Relaxed structures from a DFT study of the fcc Rh(111) / 4 atomic planes of bcc W(110) / fcc Rh(111) junction

They can include metastable forms and reference structures, such as a clean host or a free molecule. Learned potentials proposed many of the starting structures, and made any amorphous part.

The stack (Rh60W20), relaxed in r2SCAN under constraints:
80
Lattice="5.335 0 0 1.3736 6.9069 0 0 0 42" pbc="T T F"
Rh 2.662 1.526 6.5
Rh 5.329 1.526 6.5
Rh 1.341 3.829 6.5
Rh 4.009 3.829 6.5
Rh 2.688 6.131 6.5
Rh 5.356 6.131 6.5
Rh 1.326 0.761 8.705
Rh 3.994 0.761 8.705
Rh 2.673 3.063 8.705
Rh 5.341 3.063 8.705
Rh 1.353 5.365 8.705
Rh 4.021 5.365 8.705
Rh 1.331 2.3 10.883
Rh 3.998 2.299 10.889
Rh 2.683 4.598 10.884
Rh 5.35 4.601 10.881
Rh 4.036 6.906 10.88
Rh 6.704 6.906 10.877
Rh 2.643 1.544 13.109
Rh 5.31 1.546 13.088
Rh 1.348 3.836 13.088
Rh 4.007 3.83 13.113
Rh 2.711 6.125 13.075
Rh 5.392 6.144 13.071
Rh 1.264 0.726 15.236
Rh 4.098 5.395 15.242
Rh 3.961 0.803 15.42
Rh 5.334 3.052 15.359
Rh 1.409 5.349 15.418
Rh 2.673 3.063 15.524
W 1.767 1.046 17.601
W 4.127 2.412 17.627
W 1.168 3.77 17.621
W 3.514 5.152 17.596
W 6.006 6.541 17.597
W 3.173 0.323 19.801
W 5.58 1.711 19.809
W 2.646 3.095 19.818
W 5.043 4.478 19.804
W 2.124 5.859 19.807
W 1.702 1.022 21.997
W 4.101 2.403 22.011
W 1.173 3.791 22.01
W 3.596 5.162 22.013
W 6.011 6.541 22.009
W 3.184 0.339 24.19
W 5.56 1.697 24.194
W 2.57 3.081 24.217
W 5.059 4.465 24.219
W 2.194 5.882 24.216
Rh 1.738 0.989 26.292
Rh 5.811 3.276 26.396
Rh 4.403 5.637 26.4
Rh 4.399 0.977 26.457
Rh 3.166 3.322 26.569
Rh 1.706 5.56 26.583
Rh 0.415 1.764 28.727
Rh 3.074 1.757 28.702
Rh 1.779 4.051 28.74
Rh 4.459 4.07 28.744
Rh 3.083 6.378 28.708
Rh 5.751 6.379 28.729
Rh 0.399 0.226 30.932
Rh 3.065 0.225 30.927
Rh 1.75 2.524 30.931
Rh 4.417 2.527 30.934
Rh 3.103 4.832 30.936
Rh 5.771 4.832 30.939
Rh 1.741 0.989 33.11
Rh 4.408 0.989 33.11
Rh 3.088 3.292 33.11
Rh 5.755 3.292 33.11
Rh 1.767 5.594 33.11
Rh 4.435 5.594 33.11
Rh 0.408 1.755 35.316
Rh 3.076 1.755 35.316
Rh 1.755 4.057 35.316
Rh 4.423 4.057 35.316
Rh 3.102 6.36 35.316
Rh 5.77 6.36 35.316

The stack (Rh60W20), relaxed in r2SCAN under constraints:
80
Lattice="5.335 0 0 1.3736 6.9069 0 0 0 42" pbc="T T F"
Rh 2.662 1.526 6.5
Rh 5.329 1.526 6.5
Rh 1.341 3.829 6.5
Rh 4.009 3.829 6.5
Rh 2.688 6.131 6.5
Rh 5.356 6.131 6.5
Rh 1.326 0.761 8.705
Rh 3.994 0.761 8.705
Rh 2.673 3.063 8.705
Rh 5.341 3.063 8.705
Rh 1.353 5.365 8.705
Rh 4.021 5.365 8.705
Rh 1.331 2.3 10.884
Rh 3.998 2.3 10.89
Rh 2.683 4.599 10.886
Rh 5.35 4.601 10.882
Rh 4.036 6.906 10.881
Rh 6.704 6.906 10.878
Rh 2.643 1.543 13.112
Rh 5.309 1.547 13.089
Rh 1.349 3.835 13.091
Rh 4.008 3.832 13.116
Rh 2.71 6.127 13.078
Rh 5.393 6.143 13.073
Rh 1.263 0.729 15.238
Rh 4.095 5.399 15.246
Rh 3.964 0.797 15.423
Rh 5.334 3.053 15.361
Rh 1.412 5.342 15.421
Rh 2.681 3.059 15.528
W 1.781 1.003 17.601
W 4.136 2.379 17.63
W 1.18 3.734 17.623
W 3.53 5.112 17.602
W 6.011 6.507 17.599
W 3.177 0.293 19.806
W 5.593 1.671 19.81
W 2.656 3.057 19.819
W 5.056 4.441 19.809
W 2.136 5.82 19.806
W 1.702 0.988 22.011
W 4.117 2.366 22.015
W 1.196 3.746 22.014
W 3.612 5.124 22.01
W 6.01 6.51 22.002
W 3.159 0.28 24.197
W 5.512 1.657 24.218
W 2.658 3.055 24.221
W 5.136 4.455 24.218
W 2.154 5.832 24.191
Rh 6.019 6.507 26.292
Rh 3.372 1.884 26.401
Rh 1.962 4.244 26.395
Rh 3.337 6.504 26.46
Rh 0.719 1.94 26.579
Rh 4.595 4.177 26.577
Rh 0.634 0.373 28.705
Rh 3.311 0.376 28.731
Rh 2.019 2.684 28.747
Rh 4.67 2.669 28.741
Rh 3.308 4.996 28.73
Rh 5.977 4.991 28.707
Rh 1.976 1.142 30.938
Rh 4.644 1.14 30.935
Rh 3.329 3.448 30.941
Rh 5.997 3.448 30.938
Rh 1.997 5.748 30.93
Rh 4.666 5.748 30.935
Rh 0.647 1.907 33.114
Rh 3.314 1.907 33.114
Rh 1.994 4.209 33.114
Rh 4.661 4.209 33.114
Rh 3.341 6.512 33.114
Rh 6.008 6.512 33.114
Rh 0.635 0.37 35.32
Rh 3.302 0.37 35.32
Rh 1.982 2.673 35.32
Rh 4.649 2.673 35.32
Rh 3.329 4.975 35.32
Rh 5.996 4.975 35.32

The stack (Rh60W20), relaxed in r2SCAN under constraints:
80
Lattice="5.335 0 0 1.3736 6.9069 0 0 0 42" pbc="T T F"
Rh 2.662 1.526 6.5
Rh 5.329 1.526 6.5
Rh 1.341 3.829 6.5
Rh 4.009 3.829 6.5
Rh 2.688 6.131 6.5
Rh 5.356 6.131 6.5
Rh 1.326 0.761 8.705
Rh 3.994 0.761 8.705
Rh 2.673 3.063 8.705
Rh 5.341 3.063 8.705
Rh 1.353 5.365 8.705
Rh 4.021 5.365 8.705
Rh 2.663 0 10.877
Rh 5.33 0 10.88
Rh 1.331 2.299 10.889
Rh 3.999 2.3 10.883
Rh 2.684 4.601 10.88
Rh 5.352 4.599 10.883
Rh 2.644 1.547 13.089
Rh 5.311 1.544 13.111
Rh 1.343 3.83 13.108
Rh 4.02 3.836 13.084
Rh 2.726 6.144 13.071
Rh 5.378 6.128 13.074
Rh 3.929 0.726 15.245
Rh 1.428 5.397 15.229
Rh 1.293 0.801 15.426
Rh 2.675 3.059 15.356
Rh 4.077 5.349 15.412
Rh 5.352 3.062 15.522
W 4.485 1.047 17.6
W 1.504 2.419 17.624
W 3.881 3.775 17.618
W 6.233 5.153 17.594
W 3.388 6.551 17.596
W 0.555 0.327 19.801
W 2.961 1.715 19.805
W 5.361 3.099 19.817
W 2.425 4.484 19.802
W 4.84 5.863 19.803
W 4.418 1.025 21.995
W 1.483 2.409 22.006
W 3.889 3.798 22.012
W 6.313 5.169 22.008
W 3.394 6.548 22.011
W 0.562 0.351 24.194
W 2.939 1.707 24.187
W 5.296 3.075 24.211
W 2.428 4.484 24.217
W 4.922 5.876 24.219
Rh 4.413 1.072 26.289
Rh 3.131 3.331 26.389
Rh 1.721 5.691 26.398
Rh 1.752 1.078 26.455
Rh 5.829 3.41 26.57
Rh 4.368 5.647 26.579
Rh 0.406 0.299 28.727
Rh 3.082 0.306 28.703
Rh 1.78 2.589 28.723
Rh 4.449 2.591 28.702
Rh 3.072 4.898 28.741
Rh 5.753 4.916 28.738
Rh 0.425 1.836 30.929
Rh 3.094 1.837 30.923
Rh 1.762 4.137 30.935
Rh 4.429 4.136 30.932
Rh 3.115 6.442 30.932
Rh 5.781 6.444 30.929
Rh 1.751 1.073 33.107
Rh 4.419 1.073 33.107
Rh 3.098 3.376 33.107
Rh 5.766 3.376 33.107
Rh 1.778 5.678 33.107
Rh 4.445 5.678 33.107
Rh 0.416 0.307 35.312
Rh 3.083 0.307 35.312
Rh 1.763 2.61 35.312
Rh 4.43 2.61 35.312
Rh 3.11 4.912 35.312
Rh 5.777 4.912 35.312

The stack (Rh60W20), relaxed in r2SCAN under constraints:
80
Lattice="5.335 0 0 1.3736 6.9069 0 0 0 42" pbc="T T F"
Rh 2.662 1.526 6.5
Rh 5.329 1.526 6.5
Rh 1.341 3.829 6.5
Rh 4.009 3.829 6.5
Rh 2.688 6.131 6.5
Rh 5.356 6.131 6.5
Rh 1.326 0.761 8.705
Rh 3.994 0.761 8.705
Rh 2.673 3.063 8.705
Rh 5.341 3.063 8.705
Rh 1.353 5.365 8.705
Rh 4.021 5.365 8.705
Rh 1.34 2.298 10.877
Rh 4.01 2.294 10.888
Rh 2.681 4.603 10.876
Rh 5.347 4.6 10.871
Rh 4.033 6.903 10.879
Rh 6.698 6.902 10.89
Rh 2.707 1.519 13.085
Rh 5.365 1.523 13.11
Rh 3.979 3.829 13.068
Rh 1.334 3.854 13.068
Rh 2.69 6.14 13.088
Rh 5.361 6.147 13.111
Rh 1.404 2.341 15.233
Rh 5.285 4.582 15.242
Rh 2.668 0.018 15.375
Rh 4.045 2.276 15.438
Rh 2.633 4.632 15.432
Rh 5.325 0.011 15.537
W 3.869 0.685 17.634
W 0.894 2.054 17.596
W 3.364 3.461 17.603
W 5.85 4.856 17.599
W 2.867 6.233 17.623
W 0.015 0.003 19.824
W 2.414 1.386 19.812
W 4.823 2.775 19.807
W 1.91 4.146 19.809
W 4.324 5.525 19.809
W 3.894 0.693 22.012
W 0.959 2.078 22.002
W 3.357 3.461 22.016
W 5.772 4.841 22.013
W 2.86 6.211 22.019
W 0.078 0.03 24.219
W 2.441 1.393 24.193
W 4.818 2.751 24.199
W 1.827 4.136 24.224
W 4.321 5.52 24.223
Rh 0.998 2.037 26.296
Rh 5.072 4.324 26.401
Rh 3.664 6.685 26.403
Rh 3.661 2.024 26.461
Rh 2.428 4.367 26.575
Rh 6.303 6.605 26.585
Rh 0.971 0.517 28.712
Rh 3.64 0.518 28.732
Rh 2.336 2.803 28.706
Rh 5.012 2.81 28.731
Rh 1.041 5.098 28.745
Rh 3.721 5.117 28.749
Rh 2.327 1.271 30.931
Rh 4.995 1.273 30.936
Rh 1.012 3.57 30.936
Rh 3.678 3.573 30.939
Rh 2.365 5.878 30.94
Rh 5.032 5.878 30.943
Rh 1.002 2.036 33.115
Rh 3.67 2.036 33.115
Rh 2.349 4.338 33.115
Rh 5.017 4.338 33.115
Rh 3.696 6.64 33.115
Rh 6.364 6.64 33.115
Rh 0.99 0.499 35.32
Rh 3.658 0.499 35.32
Rh 2.337 2.801 35.32
Rh 5.005 2.801 35.32
Rh 1.017 5.104 35.32
Rh 3.684 5.104 35.32

The stack (Rh60W20), relaxed in r2SCAN under constraints:
80
Lattice="5.335 0 0 1.3736 6.9069 0 0 0 42" pbc="T T F"
Rh 2.662 1.526 6.5
Rh 5.329 1.526 6.5
Rh 1.341 3.829 6.5
Rh 4.009 3.829 6.5
Rh 2.688 6.131 6.5
Rh 5.356 6.131 6.5
Rh 1.326 0.761 8.705
Rh 3.994 0.761 8.705
Rh 2.673 3.063 8.705
Rh 5.341 3.063 8.705
Rh 1.353 5.365 8.705
Rh 4.021 5.365 8.705
Rh 1.336 2.297 10.889
Rh 4.006 2.297 10.877
Rh 2.687 4.6 10.877
Rh 5.357 4.596 10.888
Rh 4.028 6.905 10.875
Rh 6.695 6.901 10.87
Rh 2.661 1.536 13.085
Rh 5.333 1.542 13.108
Rh 1.377 3.825 13.112
Rh 4.054 3.82 13.085
Rh 5.326 6.131 13.067
Rh 2.682 6.153 13.068
Rh 2.754 4.642 15.238
Rh 6.634 6.883 15.233
Rh 2.605 0.03 15.427
Rh 4.008 2.316 15.372
Rh 5.391 4.581 15.439
Rh 1.328 2.315 15.535
W 0.45 0.259 17.596
W 2.805 1.632 17.62
W 5.18 2.991 17.629
W 2.201 4.363 17.592
W 4.677 5.765 17.6
W 4.257 0.928 19.806
W 1.324 2.31 19.819
W 3.722 3.695 19.807
W 6.137 5.077 19.805
W 3.224 6.446 19.803
W 0.381 0.239 21.999
W 2.78 1.62 22.011
W 5.187 3.009 22.015
W 2.274 4.38 22.013
W 4.689 5.76 22.013
W 4.234 0.919 24.188
W 1.257 2.291 24.228
W 3.732 3.695 24.219
W 6.214 5.092 24.223
W 3.232 6.467 24.199
Rh 0.35 0.226 26.283
Rh 3.031 0.233 26.446
Rh 4.405 2.493 26.385
Rh 2.993 4.85 26.387
Rh 1.766 2.553 26.591
Rh 5.647 4.794 26.577
Rh 0.392 1.737 28.711
Rh 3.07 1.733 28.737
Rh 3.053 6.354 28.731
Rh 5.724 6.359 28.708
Rh 4.341 4.044 28.753
Rh 1.697 4.067 28.752
Rh 0.352 0.208 30.929
Rh 3.021 0.209 30.941
Rh 1.702 2.512 30.943
Rh 4.373 2.508 30.932
Rh 3.043 4.817 30.944
Rh 5.71 4.813 30.949
Rh 1.688 0.974 33.114
Rh 4.356 0.974 33.114
Rh 3.035 3.277 33.114
Rh 5.703 3.277 33.114
Rh 1.715 5.579 33.114
Rh 4.382 5.579 33.114
Rh 0.356 1.74 35.319
Rh 3.024 1.74 35.319
Rh 1.703 4.042 35.319
Rh 4.371 4.042 35.319
Rh 3.05 6.345 35.319
Rh 5.718 6.345 35.319

The stack (Rh59W20), relaxed in r2SCAN under constraints:
79
Lattice="5.335 0 0 1.3736 6.9069 0 0 0 42" pbc="T T F"
Rh 2.662 1.526 6.5
Rh 5.329 1.526 6.5
Rh 1.341 3.829 6.5
Rh 4.009 3.829 6.5
Rh 2.688 6.131 6.5
Rh 5.356 6.131 6.5
Rh 1.326 0.761 8.705
Rh 3.994 0.761 8.705
Rh 2.673 3.063 8.705
Rh 5.341 3.063 8.705
Rh 1.353 5.365 8.705
Rh 4.021 5.365 8.705
Rh 2.652 0.001 10.865
Rh 5.324 0.001 10.881
Rh 1.33 2.305 10.9
Rh 4 2.298 10.892
Rh 2.698 4.598 10.882
Rh 5.352 4.596 10.879
Rh 5.352 6.128 13.002
Rh 2.635 1.516 13.075
Rh 4.048 3.805 13.133
Rh 1.376 3.87 13.066
Rh 2.698 6.14 13.086
Rh 5.322 1.524 13.159
Rh 1.402 0.666 15.363
Rh 3.699 2.164 15.367
Rh 3.108 4.897 15.404
Rh 0.76 3.337 15.462
Rh 5.598 6.224 15.473
W 5.005 1.027 17.371
W 2.093 2.377 17.422
W 4.459 3.793 17.416
W 1.532 5.14 17.432
W 3.951 6.526 17.431
W 1.115 0.324 19.611
W 3.542 1.696 19.61
W 5.932 3.083 19.612
W 3.006 4.462 19.621
W 5.42 5.851 19.617
W 5.006 1.012 21.82
W 2.069 2.397 21.81
W 4.467 3.783 21.822
W 1.543 5.164 21.823
W 3.963 6.539 21.825
W 1.188 0.348 24.027
W 3.55 1.719 23.999
W 5.928 3.076 24.006
W 2.938 4.457 24.029
W 5.424 5.844 24.032
Rh 2.113 2.39 26.104
Rh 3.403 0.129 26.212
Rh 6.186 4.674 26.207
Rh 4.77 2.377 26.267
Rh 0.706 0.056 26.397
Rh 3.538 4.725 26.379
Rh 2.083 0.872 28.518
Rh 4.749 0.874 28.539
Rh 0.787 3.164 28.536
Rh 3.447 3.16 28.51
Rh 2.151 5.454 28.55
Rh 4.832 5.471 28.556
Rh 0.772 1.629 30.742
Rh 3.438 1.628 30.737
Rh 2.123 3.926 30.74
Rh 4.79 3.929 30.743
Rh 3.476 6.234 30.745
Rh 6.144 6.234 30.748
Rh 0.767 0.089 32.919
Rh 3.434 0.089 32.919
Rh 2.114 2.392 32.919
Rh 4.781 2.392 32.919
Rh 3.461 4.694 32.919
Rh 6.128 4.694 32.919
Rh 2.102 0.855 35.125
Rh 4.769 0.855 35.125
Rh 0.781 3.158 35.125
Rh 3.449 3.158 35.125
Rh 2.128 5.46 35.125
Rh 4.796 5.46 35.125

The stack (Rh58W20), relaxed in r2SCAN under constraints:
78
Lattice="5.335 0 0 1.3736 6.9069 0 0 0 42" pbc="T T F"
Rh 2.662 1.526 6.5
Rh 5.329 1.526 6.5
Rh 1.341 3.829 6.5
Rh 4.009 3.829 6.5
Rh 2.688 6.131 6.5
Rh 5.356 6.131 6.5
Rh 1.326 0.761 8.705
Rh 3.994 0.761 8.705
Rh 2.673 3.063 8.705
Rh 5.341 3.063 8.705
Rh 1.353 5.365 8.705
Rh 4.021 5.365 8.705
Rh 1.336 2.308 10.887
Rh 4.003 2.297 10.864
Rh 2.68 4.603 10.899
Rh 5.343 4.605 10.897
Rh 1.372 6.897 10.879
Rh 4.044 6.904 10.876
Rh 5.336 1.529 13.01
Rh 2.66 1.542 13.077
Rh 3.984 3.791 13.077
Rh 5.393 6.13 13.133
Rh 2.741 6.153 13.065
Rh 1.325 3.865 13.167
Rh 2.737 0.159 15.37
Rh 2.404 2.843 15.388
Rh 4.708 4.403 15.442
Rh 1.74 5.614 15.377
Rh 5.239 1.571 15.486
W 1.543 1.219 17.433
W 3.951 2.617 17.442
W 1.023 3.953 17.403
W 3.393 5.373 17.412
W 5.819 6.736 17.38
W 2.999 0.518 19.611
W 5.404 1.898 19.617
W 2.477 3.289 19.618
W 4.887 4.671 19.606
W 1.947 6.049 19.608
W 1.538 1.199 21.824
W 3.933 2.579 21.823
W 1.005 3.959 21.813
W 3.417 5.35 21.815
W 5.821 6.731 21.822
W 5.427 1.874 24.016
W 2.46 3.293 24.021
W 4.868 4.635 23.995
W 1.945 6.023 23.997
W 3.001 0.519 24.059
Rh 4.095 2.834 25.982
Rh 1.097 4.389 26.037
Rh 3.588 5.701 25.953
Rh 4.733 0.168 26.068
Rh 1.712 1.649 26.06
Rh 3.394 1.054 28.281
Rh 2.126 3.328 28.289
Rh 0.704 1.034 28.362
Rh 4.791 3.394 28.361
Rh 3.433 5.656 28.428
Rh 6.113 5.662 28.351
Rh 2.074 1.823 30.541
Rh 4.74 1.83 30.535
Rh 3.428 4.12 30.551
Rh 6.108 4.122 30.552
Rh 2.104 6.43 30.569
Rh 4.777 6.432 30.552
Rh 2.071 0.285 32.728
Rh 4.739 0.285 32.728
Rh 0.751 2.587 32.728
Rh 3.418 2.587 32.728
Rh 2.098 4.889 32.728
Rh 4.765 4.889 32.728
Rh 0.739 1.05 34.933
Rh 3.406 1.05 34.933
Rh 2.086 3.353 34.933
Rh 4.753 3.353 34.933
Rh 3.433 5.655 34.933
Rh 6.1 5.655 34.933

One of the parted halves (Rh30W20), relaxed in r2SCAN with the first 12 atoms held:
50
Lattice="5.335 0 0 1.3736 6.9069 0 0 0 42" pbc="T T F"
Rh 2.662 1.526 6.5
Rh 5.329 1.526 6.5
Rh 1.341 3.829 6.5
Rh 4.009 3.829 6.5
Rh 2.688 6.131 6.5
Rh 5.356 6.131 6.5
Rh 1.326 0.761 8.705
Rh 3.994 0.761 8.705
Rh 2.673 3.063 8.705
Rh 5.341 3.063 8.705
Rh 1.353 5.365 8.705
Rh 4.021 5.365 8.705
Rh 2.663 0 10.88
Rh 5.331 0 10.877
Rh 1.332 2.3 10.883
Rh 3.998 2.3 10.889
Rh 2.684 4.599 10.885
Rh 5.35 4.601 10.881
Rh 2.644 1.543 13.112
Rh 5.311 1.546 13.087
Rh 1.351 3.835 13.089
Rh 4.009 3.831 13.115
Rh 2.711 6.127 13.076
Rh 5.394 6.143 13.072
Rh 1.262 0.729 15.24
Rh 4.096 5.398 15.241
Rh 3.962 0.799 15.425
Rh 5.337 3.055 15.357
Rh 1.413 5.343 15.42
Rh 2.681 3.059 15.534
W 1.796 1.017 17.598
W 4.152 2.39 17.626
W 1.184 3.747 17.619
W 3.536 5.123 17.595
W 6.024 6.519 17.594
W 3.192 0.303 19.805
W 5.605 1.682 19.809
W 2.667 3.07 19.818
W 5.066 4.456 19.809
W 2.144 5.835 19.806
W 1.724 0.996 22.022
W 4.134 2.375 22.023
W 1.201 3.764 22.023
W 3.613 5.142 22.022
W 6.023 6.522 22.025
W 3.187 0.304 24.143
W 5.594 1.688 24.143
W 2.668 3.069 24.14
W 5.077 4.449 24.142
W 2.149 5.836 24.143

One of the parted halves (Rh30), relaxed in r2SCAN with the first 12 atoms held:
30
Lattice="5.335 0 0 1.3736 6.9069 0 0 0 42" pbc="T T F"
Rh 1.741 0.989 33.11
Rh 4.408 0.989 33.11
Rh 3.088 3.292 33.11
Rh 5.755 3.292 33.11
Rh 1.767 5.594 33.11
Rh 4.435 5.594 33.11
Rh 0.408 1.755 35.316
Rh 3.076 1.755 35.316
Rh 1.755 4.057 35.316
Rh 4.423 4.057 35.316
Rh 3.102 6.36 35.316
Rh 5.77 6.36 35.316
Rh 1.75 0.997 26.547
Rh 4.418 0.996 26.547
Rh 3.098 3.299 26.546
Rh 5.765 3.299 26.546
Rh 1.776 5.602 26.545
Rh 4.444 5.602 26.545
Rh 0.415 1.763 28.71
Rh 3.083 1.763 28.713
Rh 1.764 4.065 28.712
Rh 4.431 4.065 28.711
Rh 3.11 6.368 28.712
Rh 5.779 6.368 28.711
Rh 0.405 0.225 30.913
Rh 3.073 0.225 30.913
Rh 1.752 2.528 30.913
Rh 4.419 2.527 30.913
Rh 3.098 4.83 30.913
Rh 5.767 4.83 30.913
